Relaxed structures from a DFT study of an O vacancy near the interface of amorphous Al2O3 on β-Ga2O3(-201)

They can include metastable forms and reference structures, such as a clean host or a free molecule. Learned potentials proposed many of the starting structures, and made any amorphous part.

A periodic cell (Al96Ga120O323), relaxed in HSE06:
539
Lattice="10.9108 10.5813 0 -10.2616 10.5813 0 0 0 25.3893" pbc="T T T"
Ga 3.658 6.96 0.017
Al 0.454 9.94 0.026
Al 0.808 20.541 0.03
Ga -4.612 8.666 0.12
Ga 6.002 8.756 0.099
Ga 3.997 17.232 0.218
Ga -0.656 2.329 0.323
Ga -2.452 10.725 0.409
Ga -0.409 12.828 0.36
Ga 1.993 14.825 0.441
Ga 8.219 10.762 0.461
Ga 2.034 4.18 0.676
O 5.399 6.957 0.669
O -5.139 6.925 0.769
O 3.686 15.43 0.818
O -2.974 9.068 1.021
O 7.622 9.106 1.011
O 1.02 2.666 1.118
O 0.451 5.506 1.113
O -5.812 9.928 1.103
O 4.752 9.944 1.108
O 1.294 13.251 1.067
O -4.097 14.618 1.131
O 0.71 16.105 1.063
O -1.891 16.719 1.145
O -2.16 6.128 1.162
O -0.681 11.041 1.167
O 9.953 11.068 1.182
O 4.202 12.491 1.236
O 6.537 14.594 1.159
O 2.615 7.681 1.302
O -0.092 8.488 1.312
O -8.736 10.402 1.331
O 1.839 10.426 1.316
O -3.625 12.021 1.255
O 6.979 12.013 1.26
O -6.389 12.441 1.254
O 2.931 18.259 1.293
O 0.215 19.067 1.319
O -1.758 3.382 1.428
O -1.491 13.967 1.395
Ga -3.881 16.459 1.944
Ga -4.133 5.872 2.014
Ga -6.059 14.332 2.053
Ga 4.652 14.337 2.083
Ga 1.019 7.133 2.22
Ga -1.898 8.008 2.177
Ga -7.365 9.257 2.16
Ga 3.191 9.282 2.197
Ga 2.378 12.182 2.228
Ga 1.351 17.762 2.247
Ga -1.593 18.59 2.169
Ga -8.223 12.135 2.268
Ga -5.209 11.367 2.427
Ga 5.385 11.369 2.405
Ga -1.192 4.939 2.485
Ga -3.039 13.486 2.479
Ga 7.596 13.479 2.477
Ga -0.928 15.525 2.471
Ga 0.246 10.091 2.623
Ga 0.56 20.659 2.631
O 4.847 5.321 3.02
O -3.48 7.356 3.133
O 7.053 7.354 3.075
O 3.063 13.789 3.147
O 5.249 15.883 3.114
O 2.748 3.112 3.291
O -0.703 6.713 3.275
O -6.957 10.928 3.306
O 3.627 10.968 3.297
O -4.784 13.11 3.327
O 5.82 13.1 3.328
O -0.401 17.284 3.259
O -2.922 4.634 3.361
O 2.053 5.993 3.433
O -6.305 8.167 3.419
O 4.266 8.179 3.423
O 1.485 8.821 3.406
O -1.342 9.445 3.443
O 9.219 9.435 3.438
O -2.631 15.212 3.357
O 2.383 16.6 3.428
O 1.786 19.387 3.418
O 0.597 1.032 3.515
O -4.14 10.246 3.507
O 6.437 10.244 3.504
O 0.924 11.655 3.47
O -0.08 3.908 3.597
O -1.96 12.346 3.589
O 8.632 12.333 3.603
O 0.233 14.503 3.55
Ga 3.749 6.492 3.951
Ga -4.607 8.525 4.01
Ga 5.968 8.524 4.004
Ga 4.095 17.061 3.955
Ga 1.642 4.324 4.1
Ga -2.478 10.68 4.149
Ga -0.278 12.841 4.14
Ga 1.956 14.93 4.061
Ga -0.595 2.241 4.157
Ga 8.096 10.672 4.158
Ga -0.831 6.872 5.143
Ga -0.512 17.446 5.134
Ga -3.025 4.759 5.21
Ga 1.379 8.943 5.247
Ga -7.08 11.092 5.162
Ga 3.518 11.093 5.158
Ga -4.901 13.219 5.185
Ga 5.703 13.22 5.189
Ga -2.709 15.33 5.208
Ga 1.698 19.521 5.256
O -1.325 5.2 5.737
O 0.852 7.269 5.743
O 3.066 9.422 5.744
O -5.376 11.53 5.711
O 5.219 11.531 5.71
O -3.202 13.648 5.746
O 7.397 13.654 5.748
O -1.004 15.771 5.719
O 1.167 17.842 5.74
O -7.527 9.418 5.751
O 3.666 6.591 5.86
O -4.725 8.695 5.894
O 5.863 8.692 5.889
O 4.551 14.407 5.949
O 1.813 15.052 5.928
O -3.855 16.526 5.948
O 3.989 17.17 5.863
O -0.721 2.374 6.007
O 1.488 4.476 5.959
O -4.174 5.948 5.957
O -1.976 8.043 5.961
O 0.209 10.152 5.99
O -2.578 10.828 5.992
O 8.006 10.825 5.998
O -8.203 12.275 5.996
O 2.387 12.282 5.971
O -0.395 12.959 5.991
O -6.039 14.41 5.96
O -1.656 18.619 5.953
O 0.528 20.727 6.003
Ga 4.848 5.372 6.948
Ga -6.492 8.342 6.941
Ga 4.096 8.341 6.936
Ga 5.175 15.954 6.944
Ga 0.495 1.121 6.999
Ga 2.674 3.241 6.988
Ga -0.302 4.135 6.999
Ga 1.894 6.224 6.967
Ga -3.537 7.483 6.961
Ga 7.048 7.477 6.957
Ga -1.357 9.581 6.988
Ga 9.226 9.575 6.992
Ga -4.337 10.476 6.97
Ga 6.253 10.476 6.973
Ga 0.824 11.707 6.984
Ga -2.165 12.599 7.01
Ga 8.428 12.602 7.018
Ga 3.001 13.824 6.972
Ga 0.022 14.712 6.984
Ga 2.22 16.802 6.956
O 2.522 7.779 7.949
O 2.842 18.354 7.948
O 0.909 2.896 8.008
O -1.866 3.57 8.013
O 3.103 5.023 7.997
O 0.339 5.66 8.008
O -5.315 7.121 7.977
O 5.274 7.12 7.975
O -3.134 9.227 7.992
O 7.453 9.221 7.991
O -5.88 9.888 7.969
O 4.709 9.888 7.965
O -0.951 11.355 8.003
O 9.632 11.352 8.012
O -3.725 12.021 7.998
O 6.862 12.023 7.998
O 1.237 13.476 7.992
O -1.541 14.148 8.002
O 3.424 15.598 7.986
O 0.664 16.232 7.994
O -2.507 6.421 8.224
O -0.318 8.518 8.225
O -8.725 10.634 8.231
O 1.866 10.638 8.218
O -6.542 12.764 8.221
O 4.045 12.764 8.209
O -4.371 14.894 8.218
O 6.213 14.896 8.216
O -2.18 16.995 8.216
O 0.004 19.092 8.226
Ga -3.016 4.759 8.807
Ga -0.815 6.847 8.798
Ga 1.38 8.956 8.773
Ga -7.027 11.079 8.766
Ga 3.562 11.08 8.76
Ga -4.861 13.22 8.793
Ga 5.724 13.222 8.79
Ga -2.689 15.334 8.805
Ga -0.488 17.418 8.793
Ga 1.702 19.53 8.776
Ga -5.411 7.248 9.846
Ga 5.176 7.245 9.844
Ga 0.792 3.038 9.866
Ga 2.985 5.146 9.866
Ga -3.236 9.358 9.856
Ga 7.353 9.355 9.856
Ga -1.063 11.485 9.861
Ga 9.524 11.485 9.869
Ga 1.118 13.617 9.853
Ga 3.309 15.727 9.858
O 0.309 1.352 10.412
O 2.493 3.464 10.409
O 4.678 5.581 10.433
O -3.723 7.681 10.422
O 6.866 7.677 10.418
O -1.546 9.803 10.412
O 9.042 9.801 10.414
O 0.635 11.932 10.401
O 2.819 14.044 10.399
O 5 16.162 10.429
O -0.365 4.232 10.644
O -6.574 8.431 10.626
O 4.014 8.429 10.624
O 1.262 9.082 10.633
O -4.395 10.564 10.619
O 6.195 10.562 10.616
O -7.135 11.21 10.628
O 3.453 11.209 10.621
O -2.218 12.684 10.638
O 8.369 12.686 10.642
O -0.039 14.809 10.635
O 1.585 19.661 10.636
O -3.11 4.888 10.675
O 1.835 6.331 10.677
O -0.914 6.985 10.665
O -4.962 13.346 10.657
O 5.625 13.346 10.653
O -2.783 15.466 10.672
O 2.16 16.912 10.67
O -0.588 17.562 10.659
Ga -5.942 9.979 11.627
Ga 4.646 9.978 11.622
Ga -8.905 10.857 11.63
Ga 1.681 10.856 11.624
Ga -3.778 12.104 11.648
Ga 6.809 12.104 11.646
Ga -1.918 3.653 11.661
Ga 0.261 5.762 11.691
Ga -2.694 6.631 11.714
Ga 2.46 7.869 11.665
Ga -0.5 8.733 11.667
Ga -6.726 12.989 11.666
Ga 3.861 12.989 11.66
Ga -1.592 14.232 11.656
Ga -4.559 15.107 11.712
Ga 6.027 15.11 11.71
Ga 0.586 16.34 11.683
Ga -2.367 17.208 11.71
Ga 2.784 18.449 11.666
Ga -0.173 19.313 11.666
O 0.117 10.29 12.618
O -8.278 12.392 12.634
O 2.309 12.392 12.625
O 0.442 20.87 12.622
O -4.265 6.071 12.7
O -2.064 8.18 12.659
O -7.709 9.61 12.67
O 2.878 9.61 12.665
O -5.528 11.755 12.718
O 5.061 11.755 12.712
O -3.329 13.88 12.739
O 7.257 13.884 12.739
O -6.135 14.542 12.66
O 4.451 14.541 12.655
O -3.938 16.65 12.698
O -1.737 18.758 12.655
O -0.872 2.581 12.84
O -1.465 5.421 12.778
O 0.684 7.54 12.789
O -4.904 8.913 12.841
O 5.685 8.913 12.836
O -2.742 11.029 12.842
O 7.847 11.029 12.841
O -0.548 13.16 12.834
O -1.138 15.998 12.771
O 1.011 18.12 12.787
O 1.299 4.679 12.863
O 1.624 15.259 12.854
O 3.466 6.845 12.957
O 3.79 17.426 12.956
Ga -1.044 11.482 13.348
Ga 0.823 3 13.394
Ga -3.221 9.355 13.419
Ga 7.369 9.354 13.412
Ga 9.545 11.483 13.351
Ga 1.147 13.581 13.384
Ga 2.968 5.149 13.46
Ga -5.423 7.273 13.47
Ga 5.164 7.272 13.464
Ga 3.292 15.73 13.454
Al -7.788 9.737 14.438
Al 2.799 9.737 14.434
Al -5.589 11.795 14.523
Al 5.002 11.796 14.516
Al -3.368 13.963 14.537
Al 7.221 13.967 14.537
Al -1.436 5.499 14.6
Al 0.565 7.649 14.603
Al -1.112 16.08 14.593
Al 0.892 18.231 14.601
O -6.133 10.157 14.943
O 4.455 10.159 14.935
O -3.961 12.343 15.001
O 6.629 12.347 14.997
O -2.033 3.881 15.079
O 0.197 5.982 15.121
O -8.96 10.828 15.149
O 1.626 10.831 15.138
O -1.709 14.462 15.071
O 0.522 16.564 15.114
O 0.743 2.907 15.221
O 2.166 8.245 15.16
O -1.174 11.563 15.184
O 9.417 11.566 15.188
O 1.066 13.493 15.21
O -4.587 15.111 15.214
O 6.002 15.116 15.215
O 2.492 18.825 15.161
O 2.885 5.043 15.268
O -2.559 6.679 15.324
O -5.234 7.377 15.314
O 5.353 7.378 15.308
O -3.315 9.494 15.26
O 7.276 9.495 15.253
O 3.209 15.626 15.261
O -2.236 17.261 15.315
O -0.595 8.761 15.406
O -6.728 12.892 15.368
O 3.861 12.895 15.356
O -0.268 19.345 15.402
Al -4.139 6.074 15.923
Al -3.815 16.653 15.913
Al -8.4 12.293 16.013
Al 2.186 12.299 15.994
Al -2.947 11.261 16.116
Al 7.642 11.262 16.111
Al -6.194 14.482 16.112
Al 4.393 14.484 16.105
Al -0.931 2.737 16.214
Al -5.012 9.059 16.168
Al 5.575 9.06 16.16
Al -0.083 10.364 16.172
Al 10.505 10.363 16.177
Al -0.611 13.321 16.208
Al -2.119 8.3 16.433
Al 8.466 8.303 16.423
Al 1.699 15.752 16.447
Al 1.376 5.169 16.454
Al 2.341 8.328 16.964
O 5.974 10.717 17.047
Al 2.669 18.905 16.964
O 0.116 1.378 17.127
O -4.614 10.711 17.062
O 0.435 11.966 17.114
O 8.308 12.846 17.064
O -2.284 12.851 17.056
O -0.082 4.177 17.191
O 3.953 9.061 17.247
O -1.862 10.215 17.24
O 8.728 10.216 17.236
O 0.237 14.763 17.18
O -3.825 8.084 17.343
O 6.762 8.093 17.334
O -6.63 9.051 17.257
O 1.835 17.379 17.345
O 2.672 4.199 17.441
O -3.651 5.255 17.398
O 1.511 6.799 17.35
O 1.045 9.476 17.449
O 2.996 14.782 17.432
O -3.331 15.842 17.392
O -7.653 11.614 17.55
O 2.933 11.628 17.532
O 1.367 20.046 17.458
O -1.267 7.196 17.714
O -5.159 14.11 17.678
O 5.427 14.107 17.671
O -0.947 17.786 17.703
Al -6.163 10.722 17.917
Al 4.423 10.735 17.893
Al -3.279 13.994 18.082
Al 7.31 13.995 18.083
Al -9.179 11.014 18.291
Al 1.407 11.028 18.271
Al -2.374 5.953 18.364
Al -2.052 16.541 18.354
Al 3.823 4.127 18.74
Al 0.336 7.418 18.699
Al 4.149 14.715 18.729
Al 0.658 18.016 18.687
Al -2.467 11.121 18.823
Al 8.131 11.134 18.816
Al -0.355 4.113 18.922
Al -0.04 14.705 18.909
O -2.107 4.266 18.975
O -1.791 14.852 18.968
Al -3.948 8.275 19.116
Al 6.644 8.287 19.104
O -3.629 12.505 19.166
O 6.961 12.51 19.165
O 0.137 5.747 19.572
O 2.119 7.927 19.621
O 4.699 11.047 19.64
O 0.442 16.343 19.554
O 2.438 18.501 19.625
O 4.173 5.572 19.681
O -3.095 6.811 19.727
O -5.652 8.352 19.713
O 4.934 8.356 19.689
O -3.03 9.633 19.71
O 7.559 9.647 19.702
O -5.887 11.032 19.666
O 4.504 16.16 19.666
O -2.774 17.401 19.716
O 0.47 2.89 19.882
O -0.271 8.591 19.925
O 1.486 10.785 19.941
O -1.122 11.274 19.896
O 9.472 11.28 19.898
O 0.782 13.475 19.858
O 0.053 19.181 19.92
O -9.091 10.774 19.963
O -6.774 13.531 20.013
O 3.81 13.537 20
Al -6.969 7.192 20.119
Al 3.623 7.194 20.113
Al -5.038 12.655 20.281
Al 5.546 12.666 20.269
Al 1.945 3.074 20.844
Al 1.242 9.141 20.814
Al -6.161 9.722 20.799
Al 4.43 9.733 20.76
Al 2.259 13.665 20.814
Al 1.566 19.698 20.846
Al -0.055 1.285 20.916
Al -1.52 9.609 20.872
Al 9.07 9.619 20.863
Al 0.258 11.875 20.899
O -4.454 14.309 20.981
O 6.135 14.314 20.968
Al 0.333 5.809 21.323
Al 5.355 15.892 21.341
Al 0.652 16.413 21.302
Al 5.038 5.314 21.353
Al -2.591 6.495 21.4
Al -2.26 17.087 21.386
O 1.669 4.653 21.719
O 2.923 9.467 21.727
O 1.992 15.255 21.663
O -1.341 5.233 21.85
O -6.487 6.873 21.801
O 4.122 6.899 21.794
O -7.66 9.433 21.766
O -1.018 15.824 21.832
O -1.919 8.023 21.935
O 0.028 10.249 21.913
O -1.604 18.623 21.913
O 0.345 20.83 21.922
O 1.58 1.841 21.986
O 0.93 7.301 22.011
O 5.566 9.347 22.038
O -4.848 12.059 21.976
O 5.734 12.072 21.965
O 1.882 12.427 21.951
O 1.233 17.91 22.003
O -4.173 6.245 22.074
O 6.426 6.256 22.073
O -5.034 9.326 22.088
O -1.09 2.21 22.245
O -0.77 12.796 22.243
O -2.432 10.546 22.317
O 8.155 10.54 22.344
Al 6.489 10.669 22.74
O 4.306 4.434 22.785
Al -5.093 7.65 22.825
Al 5.516 7.688 22.778
Al -4.088 10.653 22.751
Al -4.654 13.719 22.768
Al 5.933 13.73 22.758
O 4.611 15 22.764
Al -1.694 3.731 22.911
Al -1.375 14.324 22.9
Al 2.661 4.738 23.213
Al -0.997 11.225 23.213
Al 9.6 11.236 23.228
Al 2.971 15.361 23.164
O -3.392 3.696 23.489
Al 3.076 9.495 23.502
O -3.071 14.279 23.495
Al -7.47 9.414 23.556
Al 1.767 1.742 23.711
Al 1.001 7.377 23.731
Al -1.941 8.266 23.686
Al 2.026 12.341 23.675
Al 1.304 17.967 23.734
Al -1.624 18.913 23.655
O -3.656 7.959 23.989
O 6.92 8.015 23.967
O 4.261 8.271 24.118
O -7.191 11.109 24.109
O 3.352 11.166 24.088
O 2.359 14.02 24.144
O 2.127 3.411 24.223
O 2.31 6.187 24.223
O -6.306 8.163 24.185
O 2.526 16.732 24.211
O -0.399 17.643 24.234
O -0.678 7.015 24.253
O 1.546 8.96 24.259
O 1.863 19.543 24.265
O 0.257 1.049 24.369
O -0.836 4.114 24.429
O -1.158 9.712 24.393
O 9.442 9.743 24.41
O 0.551 11.61 24.357
O -4.994 12.995 24.412
O 5.595 13.017 24.405
O -0.524 14.747 24.406
O -4.366 10.497 24.507
O 6.14 10.514 24.478
O -2.006 12.244 24.676
O 8.595 12.258 24.688
Al 4.795 11.583 25.128
Al 7.151 13.456 25.144
Al -5.756 11.538 25.155
Al -3.444 13.462 25.151
Al -0.926 5.627 25.328
Al -0.684 16.257 25.287
